Relaxed structures: Pm-3m ErMg(110) on F-43m ZrCoBi(110)

4 cells of ErMg(110) on 3 of ZrCoBi(110), with [001] along [1-1-2]; the film is strained by +0.8% and +0.8% in the plane and −0.2% along its normal. The learned potential PET-MAD placed the film on the substrate, for up to three pairs of terminations. DFT then relaxed up to 6 Å on each side of the interface, with the rest of the substrate held and the rest of the film rigid, and the same atoms of each slab alone.

The interface (33 Bi, 33 Co, 20 Er, 20 Mg and 33 Zr atoms), relaxed in r2SCAN+rVV10:
139
Lattice="4.361 6.1675 0 -8.7221 6.1675 0 0 0 50.4" pbc="T T F"
Bi -0.003 3.041 7.54
Bi -4.364 9.208 7.54
Bi -0.003 9.208 7.54
Zr -4.364 6.137 7.913
Zr -0.003 6.137 7.913
Zr -4.364 12.304 7.913
Co -2.184 4.608 7.978
Co 2.177 4.608 7.978
Co -2.184 10.776 7.978
Co -0.003 1.503 9.915
Zr -2.181 3.105 9.869
Zr 2.18 3.105 9.869
Co -4.364 7.671 9.915
Co -0.003 7.671 9.915
Zr -2.181 9.273 9.869
Bi -6.544 6.199 10.014
Bi -2.183 6.199 10.014
Bi 2.178 6.199 10.014
Bi -0.001 3.071 12.097
Co -2.182 4.622 12.143
Co 2.179 4.622 12.143
Zr -4.361 6.151 12.146
Zr 0 6.151 12.146
Bi -4.362 9.239 12.097
Bi -0.001 9.239 12.097
Co -2.182 10.79 12.143
Zr -4.361 12.318 12.146
Co 0 1.542 14.291
Zr -2.18 3.084 14.291
Zr 2.181 3.084 14.291
Bi -6.542 6.168 14.291
Bi -2.181 6.168 14.291
Bi 2.18 6.168 14.291
Co -4.361 7.709 14.291
Co 0 7.709 14.291
Zr -2.18 9.251 14.291
Zr 0 0 16.471
Bi -4.361 3.084 16.471
Bi 0 3.084 16.471
Co -6.542 4.626 16.471
Co -2.18 4.626 16.471
Co 2.18 4.626 16.471
Zr -4.361 6.168 16.471
Zr 0 6.168 16.471
Bi -4.361 9.251 16.471
Co 0 1.542 18.652
Zr -2.18 3.084 18.652
Zr 2.181 3.084 18.652
Bi -6.542 6.168 18.652
Bi -2.181 6.168 18.652
Bi 2.18 6.168 18.652
Co -4.361 7.709 18.652
Co 0 7.709 18.652
Zr -2.18 9.251 18.652
Zr 0 0 20.833
Bi -4.361 3.084 20.833
Bi 0 3.084 20.833
Co -6.542 4.626 20.833
Co -2.18 4.626 20.833
Co 2.18 4.626 20.833
Zr -4.361 6.168 20.833
Zr 0 6.168 20.833
Bi -4.361 9.251 20.833
Co 0 1.542 23.013
Zr -2.18 3.084 23.013
Zr 2.181 3.084 23.013
Bi -6.542 6.168 23.013
Bi -2.181 6.168 23.013
Bi 2.18 6.168 23.013
Co -4.361 7.709 23.013
Co 0 7.709 23.013
Zr -2.18 9.251 23.013
Bi -4.361 3.088 25.21
Bi 0.006 3.09 25.192
Co -6.541 4.627 25.198
Co -2.175 4.626 25.201
Co 2.184 4.629 25.179
Zr -8.72 6.168 25.179
Zr -4.358 6.166 25.192
Zr 0.001 6.171 25.174
Bi -4.359 9.253 25.193
Bi -6.549 6.188 27.339
Bi -2.152 6.193 27.345
Bi 2.178 6.218 27.309
Co 0.008 1.55 27.36
Zr -2.147 3.124 27.405
Zr 2.189 3.112 27.386
Co -4.355 7.693 27.358
Co 0.007 7.708 27.357
Zr -2.207 9.274 27.417
Co 2.215 4.667 29.435
Zr -4.355 6.037 29.4
Zr -4.36 12.226 29.426
Zr 0.018 6.009 29.495
Co -6.509 4.623 29.58
Co -2.215 4.737 29.623
Bi 0.013 9.098 29.587
Bi 0.049 2.964 29.693
Bi -4.395 9.156 29.697
Er -2.296 7.608 31.701
Er 2.187 4.51 32.041
Mg -5.608 7.401 32.022
Mg -1.165 4.618 32.094
Mg 0.993 7.536 32.116
Mg -3.16 10.839 32.076
Er -4.285 4.504 32.172
Er -0.204 1.432 32.421
Mg -1.216 9.105 34.63
Mg -3.278 6.145 34.678
Er -0.079 6.069 34.687
Er -4.435 9.156 34.704
Er -2.254 2.999 34.774
Mg 1.042 3.05 34.788
Er -6.623 6.085 34.815
Mg 3.144 6.011 34.853
Er -0.069 1.453 37.392
Er -4.43 4.536 37.392
Mg -1.159 4.536 37.392
Er 2.112 4.536 37.392
Mg -5.52 7.62 37.392
Er -2.249 7.62 37.392
Mg 1.022 7.62 37.392
Mg -3.339 10.704 37.392
Mg 1.028 2.992 40.03
Mg -3.333 6.075 40.03
Mg 3.208 6.075 40.03
Mg -1.153 9.159 40.03
Er -2.246 2.99 40.12
Er -6.607 6.074 40.12
Er -0.066 6.074 40.12
Er -4.427 9.158 40.12
Er -0.059 1.445 42.638
Er -4.42 4.529 42.638
Er 2.122 4.529 42.638
Er -2.24 7.613 42.638
Mg -1.145 4.53 42.801
Mg -5.506 7.614 42.801
Mg 1.035 7.614 42.801
Mg -3.326 10.698 42.801

The strained slab of Pm-3m ErMg(110) alone (20 Er and 20 Mg atoms), relaxed in r2SCAN+rVV10:
40
Lattice="4.361 6.1675 0 -8.7221 6.1675 0 0 0 24" pbc="T T F"
Mg -1.143 4.562 6.549
Mg -5.504 7.646 6.549
Mg 1.038 7.645 6.549
Mg -3.323 10.729 6.549
Er -0.053 1.478 6.895
Er -4.414 4.562 6.895
Er 2.128 4.562 6.895
Er -2.233 7.646 6.895
Er -2.234 3.02 9.234
Er -6.595 6.104 9.234
Er -0.053 6.104 9.234
Er -4.414 9.187 9.234
Mg 1.037 3.02 9.444
Mg -3.324 6.104 9.444
Mg 3.218 6.104 9.444
Mg -1.143 9.187 9.444
Er -0.056 1.48 12.003
Er -4.417 4.564 12.003
Mg -1.147 4.564 12.003
Er 2.124 4.564 12.003
Mg -5.508 7.647 12.003
Er -2.237 7.647 12.003
Mg 1.034 7.647 12.003
Mg -3.327 10.731 12.003
Mg 1.04 3.019 14.64
Mg -3.321 6.103 14.64
Mg 3.221 6.103 14.64
Mg -1.14 9.186 14.64
Er -2.234 3.018 14.731
Er -6.595 6.101 14.731
Er -0.053 6.101 14.731
Er -4.414 9.185 14.731
Er -0.047 1.473 17.248
Er -4.408 4.556 17.248
Er 2.134 4.556 17.248
Er -2.227 7.64 17.248
Mg -1.133 4.558 17.411
Mg -5.494 7.642 17.411
Mg 1.048 7.642 17.411
Mg -3.314 10.725 17.411
